Relaxed surfaces of Sm6CrO12 (R-3)

Miller indices refer to the conventional cell with roughly a = 9.9 Å, c = 9.5 Å. A slab's termination, or an adsorbate's site, needn't be the most stable one. Unless it was free, the lattice is the bulk crystal's, which may come from another functional.

A (0001) slab (4 Cr, 48 O and 24 Sm atoms), relaxed in r2SCAN with the first 32 atoms held:
76
Lattice="9.8873 0 0 4.9436 8.5626 0 0 0 27.02" pbc="T T F"
O 6.249 1.237 11.254
O 2.891 2.532 11.254
O 5.691 4.793 11.254
Sm 4.142 0.634 11.726
Sm 7.268 3.27 11.726
Sm 3.421 4.659 11.726
Cr 9.887 5.708 11.923
Sm 10.689 2.221 12.12
Sm 6.466 6.758 12.12
Sm 12.507 8.147 12.12
O 2.053 0.322 12.592
O 8.582 1.617 12.592
O 4.196 6.623 12.592
O 10.956 4.563 12.941
O 8.361 5.356 12.941
O 10.345 7.206 12.941
O 4.486 1.356 14.079
O 6.47 3.207 14.079
O 3.875 3.999 14.079
O 10.635 1.939 14.428
O 6.249 6.946 14.428
O 12.778 8.24 14.428
Sm 2.324 0.416 14.9
Sm 8.365 1.805 14.9
Sm 4.142 6.342 14.9
Cr 4.944 2.854 15.097
Sm 11.41 3.904 15.295
Sm 7.563 5.292 15.295
Sm 10.689 7.929 15.295
O 9.14 3.769 15.766
O 11.94 6.031 15.766
O 8.582 7.325 15.766
O 1.493 0.361 7.84
O 8.828 1.113 7.84
O 4.51 7.089 7.84
O 11.158 4.168 8.055
O 7.918 5.379 8.055
O 10.586 7.579 8.055
Cr 0 0 8.54
Sm 9.112 3.539 8.624
Sm 12.154 6.122 8.624
Sm 8.396 7.465 8.624
Sm 6.5 0.931 9.031
Sm 2.5 2.468 9.031
Sm 5.831 5.163 9.031
O 4.172 0.965 9.359
O 6.966 3.131 9.359
O 3.693 4.467 9.359
O 10.344 1.671 9.817
O 6.163 7.331 9.817
O 13.155 8.123 9.817
O 9.367 4.248 10.881
O 11.412 5.988 10.881
O 8.883 6.889 10.881
O 5.948 1.673 16.139
O 3.419 2.575 16.139
O 5.464 4.315 16.139
O 1.676 0.44 17.203
O 8.668 1.231 17.203
O 4.487 6.891 17.203
O 11.138 4.096 17.661
O 7.865 5.432 17.661
O 10.659 7.598 17.661
Sm 9 3.399 17.989
Sm 12.331 6.095 17.989
Sm 8.331 7.632 17.989
Sm 6.435 1.098 18.396
Sm 2.677 2.441 18.396
Sm 5.719 5.024 18.396
Cr 0 0 18.48
O 4.245 0.984 18.965
O 6.913 3.184 18.965
O 3.673 4.395 18.965
O 10.321 1.473 19.18
O 6.003 7.45 19.18
O 13.338 8.202 19.18

A (31-42) slab (5 Cr, 60 O and 30 Sm atoms), relaxed in r2SCAN with the first 38 atoms held:
95
Lattice="6.5316 0 0 -2.7243 19.3604 0 0 0 26.6674" pbc="T T F"
O 2.682 16.574 11.537
Sm 1.842 11.22 11.607
Sm -1.449 12.79 11.607
O 3.708 6.782 11.941
O -0.425 14.804 11.94
O 1.139 0.92 11.98
Sm 4.856 9.171 11.987
O 4.053 3.354 12.122
O 1.398 5.366 12.072
Cr 1.904 7.155 12.251
O 2.409 8.945 12.431
O -0.246 10.957 12.381
Sm 5.483 5.14 12.516
O 2.669 13.391 12.523
O 0.1 7.529 12.562
O 1.509 18.868 12.563
Sm 5.257 1.52 12.896
Sm 1.965 3.091 12.895
O -1.599 17.097 12.966
O -0.173 3.316 13.662
Sm 2.794 17.323 13.733
Sm -0.497 18.893 13.732
O 3.251 1.546 14.065
O 2.09 7.022 14.106
O 4.66 12.885 14.066
Sm -0.724 15.273 14.112
O 5.005 9.456 14.247
O 2.35 11.468 14.197
Cr 2.856 13.258 14.377
O 0.706 17.06 14.506
O 6.345 0.133 14.648
Sm -0.097 11.243 14.641
O 3.361 15.047 14.556
O 5.185 5.61 14.688
O 1.051 13.631 14.687
Sm -0.323 7.623 15.021
Sm 2.917 9.193 15.021
O 2.077 3.839 15.091
O 2.768 11.653 7.432
O -0.534 10.249 7.666
O 2.942 8.056 8.13
O -0.193 6.418 8.2
Sm 0.808 11.885 8.197
Sm 0.663 8.526 8.522
Sm 3.866 10.101 8.597
O 3.065 4.544 8.993
Sm 4.308 6.6 9.136
O 0.748 2.172 9.443
Sm 1.089 5.293 9.58
O 1.615 10.301 9.561
O -2.348 18.67 9.743
O 0.479 16.579 9.815
O 2.648 0.575 9.949
Sm 4.359 2.983 9.856
O 5.285 8.477 9.879
Cr 1.022 0.776 10.234
O 3.886 14.377 10.175
O 5.633 4.648 10.293
O 0.578 12.778 10.281
Sm 1.77 18.313 10.418
O 1.622 7.323 10.53
O 5.366 1.139 10.695
Sm 1.667 14.744 10.735
Sm -1.608 16.24 10.725
O 3.996 10.96 10.814
Sm -0.175 3.942 15.819
Sm 3.271 5.578 15.847
O 0.751 9.412 15.816
O -0.662 19.176 16.026
Sm 2.954 1.98 16.217
O 3.099 13.089 16.191
Cr 6.433 0.193 16.352
O 4.272 7.647 16.366
O -0.761 15.693 16.395
O 4.806 0.489 16.697
O 4.345 3.715 16.679
Sm 0.56 17.375 16.739
O 0.558 1.732 16.811
O 0.77 6.065 16.781
O -0.559 11.812 16.803
O 3.776 18.006 16.934
Sm 3.703 15.15 17.029
O 2.945 9.925 17.267
Sm 0.442 13.791 17.499
O 1.701 15.743 17.74
Sm 0.691 10.333 17.957
Sm 3.962 11.865 18.07
O 2.902 5.932 18.352
Cr 1.313 6.37 18.368
Sm 3.877 8.364 18.39
O -1.624 13.9 18.413
O 1.707 12.21 18.586
O 1.349 7.992 18.723
O -1.353 9.982 18.962
O 0.461 5.552 19.416
